Relaxed structures: R-3m CdCN2(01-12) on I41/a CaWO4(001)

3 cells of CdCN2(01-12) on 2 of CaWO4(001), with [01-1-1] along [100]; the film is strained by −1.0% and −1.5% in the plane and +1.9% along its normal. The learned potential PET-MAD placed the film on the substrate, for up to three pairs of terminations. DFT then relaxed up to 6 Å on each side of the interface, with the rest of the substrate held and the rest of the film rigid, and the same atoms of each slab alone.

The interface (21 C, 14 Ca, 21 Cd, 42 N, 56 O and 14 W atoms), relaxed in r2SCAN+rVV10:
168
Lattice="5.2217 0 0 0 10.4434 0 0 0 51.84" pbc="T T F"
O 4.329 1.166 6.579
O 0.888 4.069 6.579
O 4.329 6.388 6.579
O 0.888 9.291 6.579
W 5.217 0.004 7.564
Ca 2.607 2.612 7.588
W 5.217 5.226 7.564
Ca 2.607 7.833 7.588
O 1.287 0.911 8.466
O 3.929 4.314 8.463
O 1.287 6.133 8.466
O 3.929 9.536 8.463
O 3.968 1.751 9.377
O 1.252 3.473 9.38
O 3.968 6.973 9.377
O 1.252 8.695 9.38
Ca 2.609 0.001 10.318
W 5.221 2.611 10.326
Ca 2.609 5.222 10.318
W 5.221 7.832 10.326
O 0.816 1.363 11.305
O 4.404 3.86 11.306
O 0.816 6.584 11.305
O 4.404 9.082 11.306
O 3.429 1.351 12.191
O 1.793 3.87 12.191
O 3.429 6.573 12.191
O 1.793 9.092 12.191
Ca 0 0 13.169
W 2.611 2.611 13.169
Ca 0 5.222 13.169
W 2.611 7.832 13.169
O 1.351 1.793 14.147
O 3.87 3.429 14.147
O 1.351 7.014 14.147
O 3.87 8.651 14.147
O 3.87 0.818 15.005
O 1.351 4.404 15.005
O 3.87 6.04 15.005
O 1.351 9.625 15.005
W 2.611 0 15.983
Ca 0 2.611 15.983
W 2.611 5.222 15.983
Ca 0 7.832 15.983
O 1.793 1.26 16.961
O 3.429 3.962 16.961
O 1.793 6.481 16.961
O 3.429 9.184 16.961
O 4.404 1.26 17.82
O 0.818 3.962 17.82
O 4.404 6.481 17.82
O 0.818 9.184 17.82
W 0 0 18.798
Ca 2.611 2.611 18.798
W 0 5.222 18.798
Ca 2.611 7.832 18.798
O 1.26 0.818 19.776
O 3.962 4.404 19.776
O 1.26 6.04 19.776
O 3.962 9.625 19.776
O 4.009 1.782 20.61
O 1.211 3.452 20.64
O 4.01 7.014 20.694
O 1.199 8.653 20.67
W 5.215 2.609 21.631
Ca 2.624 5.243 21.614
Ca 2.608 10.416 21.584
W 0.005 7.832 21.713
O 0.957 1.409 22.572
O 4.305 3.827 22.606
O 0.942 6.587 22.615
O 4.276 9.057 22.645
O 3.611 1.304 23.295
O 1.677 3.935 23.399
O 1.599 9.096 23.406
O 3.635 6.58 23.486
W 2.625 2.577 24.149
W 2.622 7.869 24.284
Ca 5.207 0.052 24.452
Ca 0.044 5.174 24.488
O 1.558 1.674 25.189
O 3.722 3.36 25.298
O 1.569 6.921 25.311
O 3.61 8.876 25.367
N 0.128 4.624 27.011
N 5 0.792 27.066
C 0.896 0.832 27.604
Cd 3.732 2.63 27.567
C 1.213 4.499 27.552
N 5.143 7.858 27.612
Cd 3.626 9.562 27.741
Cd 3.781 6.114 27.872
C 1.082 7.83 27.932
N 2.012 0.876 28.107
N 2.32 4.355 28.093
N 2.277 7.813 28.267
N 4.043 2.605 29.913
N 3.979 9.665 30.102
N 4.014 6.044 30.173
Cd 2.476 0.899 30.494
C 5.135 2.617 30.471
Cd 2.524 4.323 30.523
C 5.151 6.06 30.626
Cd 2.54 7.858 30.574
C 5.102 9.631 30.59
N 1.008 2.629 31.033
N 1.07 6.079 31.075
N 1.008 9.591 31.074
N 2.902 0.924 32.866
N 2.902 4.405 32.866
N 2.902 7.886 32.866
C 4.003 0.849 33.401
Cd 1.389 2.587 33.402
C 4.003 4.33 33.401
Cd 1.389 6.069 33.402
C 4.003 7.811 33.401
Cd 1.389 9.55 33.402
N 5.104 0.778 33.938
N 5.104 4.259 33.938
N 5.104 7.74 33.938
N 1.729 2.665 35.741
N 1.729 6.146 35.741
N 1.729 9.627 35.741
Cd 0.217 0.847 36.276
C 2.831 2.589 36.276
Cd 0.217 4.328 36.276
C 2.831 6.071 36.276
Cd 0.217 7.809 36.276
C 2.831 9.552 36.276
N 3.932 2.518 36.812
N 3.932 5.999 36.812
N 3.932 9.48 36.812
N 0.557 0.924 38.616
N 0.557 4.405 38.616
N 0.557 7.886 38.616
C 1.659 0.849 39.151
Cd 4.267 2.587 39.151
C 1.659 4.33 39.151
Cd 4.267 6.069 39.151
C 1.659 7.811 39.151
Cd 4.267 9.55 39.151
N 2.76 0.778 39.687
N 2.76 4.259 39.687
N 2.76 7.74 39.687
N 4.608 2.561 41.502
N 4.608 6.043 41.502
N 4.608 9.524 41.502
Cd 3.142 0.82 42.033
C 0.522 2.56 41.964
Cd 3.142 4.302 42.033
C 0.522 6.041 41.964
Cd 3.142 7.783 42.033
C 0.522 9.522 41.964
N 1.653 2.558 42.429
N 1.653 6.04 42.429
N 1.653 9.521 42.429
N 3.358 0.817 44.47
N 3.358 4.298 44.47
N 3.358 7.78 44.47
Cd 1.848 2.558 44.769
Cd 1.848 6.039 44.769
Cd 1.848 9.52 44.769
C 4.534 0.819 44.861
C 4.534 4.3 44.861
C 4.534 7.781 44.861
N 0.469 0.82 45.231
N 0.469 4.301 45.231
N 0.469 7.783 45.231

The strained slab of R-3m CdCN2(01-12) alone (21 C, 21 Cd and 42 N atoms), relaxed in r2SCAN+rVV10:
84
Lattice="5.2217 0 0 0 10.4434 0 0 0 32" pbc="T T F"
N 5.17 0.892 7.018
N 5.17 4.373 7.018
N 5.17 7.854 7.018
C 1.098 0.893 7.415
C 1.098 4.374 7.415
C 1.098 7.855 7.415
Cd 3.786 2.633 7.504
Cd 3.786 6.114 7.503
Cd 3.786 9.596 7.503
N 2.27 0.894 7.825
N 2.27 4.375 7.825
N 2.27 7.856 7.825
N 3.99 2.636 9.827
N 3.99 6.117 9.827
N 3.99 9.598 9.827
Cd 2.501 0.894 10.247
Cd 2.501 4.375 10.247
Cd 2.501 7.856 10.247
C 5.118 2.636 10.305
C 5.118 6.117 10.305
C 5.118 9.598 10.305
N 1.028 2.634 10.778
N 1.028 6.115 10.778
N 1.028 9.597 10.778
N 2.879 0.941 12.59
N 2.879 4.423 12.59
N 2.879 7.904 12.59
C 3.981 0.866 13.125
Cd 1.367 2.605 13.126
C 3.981 4.347 13.125
Cd 1.367 6.086 13.126
C 3.981 7.828 13.125
Cd 1.367 9.567 13.126
N 5.082 0.795 13.662
N 5.082 4.276 13.662
N 5.082 7.757 13.662
N 1.707 2.682 15.465
N 1.707 6.163 15.465
N 1.707 9.644 15.465
Cd 0.195 0.864 16
C 2.809 2.607 16
Cd 0.195 4.345 16
C 2.809 6.088 16
Cd 0.195 7.826 16
C 2.809 9.569 16
N 3.91 2.535 16.536
N 3.91 6.016 16.536
N 3.91 9.498 16.536
N 0.535 0.941 18.34
N 0.535 4.423 18.34
N 0.535 7.904 18.34
C 1.637 0.866 18.875
Cd 4.244 2.605 18.875
C 1.637 4.347 18.875
Cd 4.244 6.086 18.875
C 1.637 7.828 18.875
Cd 4.244 9.567 18.875
N 2.738 0.795 19.411
N 2.738 4.276 19.411
N 2.738 7.757 19.411
N 4.586 2.579 21.226
N 4.586 6.06 21.226
N 4.586 9.541 21.226
C 0.5 2.577 21.688
C 0.5 6.058 21.688
C 0.5 9.539 21.688
Cd 3.119 0.838 21.757
Cd 3.119 4.319 21.757
Cd 3.119 7.8 21.757
N 1.631 2.576 22.153
N 1.631 6.057 22.153
N 1.631 9.538 22.153
N 3.335 0.835 24.194
N 3.335 4.316 24.194
N 3.335 7.797 24.194
Cd 1.825 2.575 24.493
Cd 1.825 6.056 24.493
Cd 1.825 9.537 24.493
C 4.511 0.836 24.585
C 4.511 4.317 24.585
C 4.511 7.798 24.585
N 0.446 0.838 24.955
N 0.446 4.319 24.955
N 0.446 7.8 24.955
